Relaxed crystal structures

Th3TlC (Pm-3m), relaxed in r2SCAN:
{"group": "Pm-3m", "cell": {"a": 5.095}, "sites": [["Th", "3c", 0, 0.5, 0.5], ["Tl", "1a", 0, 0, 0], ["C", "1b", 0.5, 0.5, 0.5]]}

ThC (Cmcm), relaxed in r2SCAN:
{"group": "Cmcm", "cell": {"a": 3.824, "b": 12.566, "c": 9.69}, "sites": [["Th", "4c", 0, 0.9161, 0.25], ["Th", "8f", 0, 0.6384, 0.0605], ["C", "4a", 0, 0, 0], ["C", "8f", 0, 0.285, 0.175]]}

ThC (Cmcm), relaxed in r2SCAN:
{"group": "Cmcm", "cell": {"a": 3.627, "b": 11.441, "c": 3.776}, "sites": [["Th", "4c", 0, 0.1368, 0.25], ["C", "4c", 0, 0.3455, 0.25]]}

ThC (P63/mmc), relaxed in r2SCAN:
{"group": "P6_3/mmc", "cell": {"a": 3.691, "c": 6.44}, "sites": [["Th", "2a", 0, 0, 0], ["C", "2c", "1/3", "2/3", 0.25]]}

ThC (P63/mmc), relaxed in r2SCAN:
{"group": "P6_3/mmc", "cell": {"a": 3.748, "c": 12.577}, "sites": [["Th", "2a", 0, 0, 0], ["Th", "2c", "1/3", "2/3", 0.25], ["C", "4f", "1/3", "2/3", 0.6227]]}

ThC (R-3m), relaxed in r2SCAN:
{"group": "R-3m", "cell": {"a": 3.742, "c": 37.72}, "sites": [["Th", "6c", 0, 0, 0.375], ["Th", "6c", 0, 0, 0.2082], ["C", "3a", 0, 0, 0], ["C", "3b", 0, 0, 0.5], ["C", "6c", 0, 0, 0.0846]]}

ThC (P-3m1), relaxed in r2SCAN:
{"group": "P-3m1", "cell": {"a": 3.751, "c": 15.653}, "sites": [["Th", "2d", "1/3", "2/3", 0.1], ["Th", "2d", "1/3", "2/3", 0.6995], ["Th", "1b", 0, 0, 0.5], ["C", "1a", 0, 0, 0], ["C", "2c", 0, 0, 0.2044], ["C", "2d", "1/3", "2/3", 0.4013]]}

ThC (P-3m1), relaxed in PBEsol:
{"group": "P-3m1", "cell": {"a": 3.706, "c": 15.4}, "sites": [["Th", "2d", "1/3", "2/3", 0.0995], ["Th", "2d", "1/3", "2/3", 0.7001], ["Th", "1b", 0, 0, 0.5], ["C", "1a", 0, 0, 0], ["C", "2c", 0, 0, 0.2046], ["C", "2d", "1/3", "2/3", 0.4016]]}

ThC (P3m1), relaxed in r2SCAN:
{"group": "P3m1", "cell": {"a": 3.765, "c": 15.697}, "sites": [["Th", "1b", "1/3", "2/3", 0.1], ["Th", "1c", "2/3", "1/3", 0.3], ["Th", "1a", 0, 0, 0.499], ["Th", "1b", "1/3", "2/3", 0.6986], ["Th", "1c", "2/3", "1/3", 0.8996], ["C", "1a", 0, 0, 0.0111], ["C", "1a", 0, 0, 0.2147], ["C", "1b", "1/3", "2/3", 0.4127], ["C", "1c", "2/3", "1/3", 0.6111], ["C", "1a", 0, 0, 0.8078]]}

ThC (R3m), relaxed in r2SCAN:
{"group": "R3m", "cell": {"a": 3.77, "c": 47.113}, "sites": [["Th", "3a", 0, 0, 0.1], ["Th", "3a", 0, 0, 0.3665], ["Th", "3a", 0, 0, 0.5], ["Th", "3a", 0, 0, 0.6334], ["Th", "3a", 0, 0, 0.9001], ["C", "3a", 0, 0, 0.0044], ["C", "3a", 0, 0, 0.2037], ["C", "3a", 0, 0, 0.2716], ["C", "3a", 0, 0, 0.7369], ["C", "3a", 0, 0, 0.8048]]}

ThC (Cm), relaxed in r2SCAN:
{"group": "Cm", "cell": {"a": 6.59, "b": 3.716, "c": 15.712, "beta": 91.49}, "sites": [["Th", "2a", 0.3333, 0, 0.1], ["Th", "2a", 0.6635, 0, 0.3], ["Th", "2a", -0.0105, 0, 0.4992], ["Th", "2a", 0.3133, 0, 0.6989], ["Th", "2a", 0.6437, 0, 0.8998], ["C", "2a", 0.0097, 0, 0.0079], ["C", "2a", 0.9791, 0, 0.2118], ["C", "2a", 0.3037, 0, 0.4098], ["C", "2a", 0.6232, 0, 0.6078], ["C", "2a", 0.9528, 0, 0.8045]]}

ThC (C2/m), no spin, relaxed in r2SCAN:
{"group": "C2/m", "cell": {"a": 12.815, "b": 3.775, "c": 6.633, "beta": 92.29}, "sites": [["Th", "4i", 0.1294, 0, 0.4082], ["Th", "4i", 0.3633, 0, 0.1055], ["C", "4i", 0.2439, 0, 0.7482], ["C", "4i", 0.474, 0, 0.4055]]}

ThC (C2/m), relaxed in r2SCAN:
{"group": "C2/m", "cell": {"a": 12.816, "b": 3.78, "c": 6.611, "beta": 92.17}, "sites": [["Th", "4i", 0.1294, 0, 0.408], ["Th", "4i", 0.3635, 0, 0.105], ["C", "4i", 0.2434, 0, 0.7473], ["C", "4i", 0.4741, 0, 0.405]]}
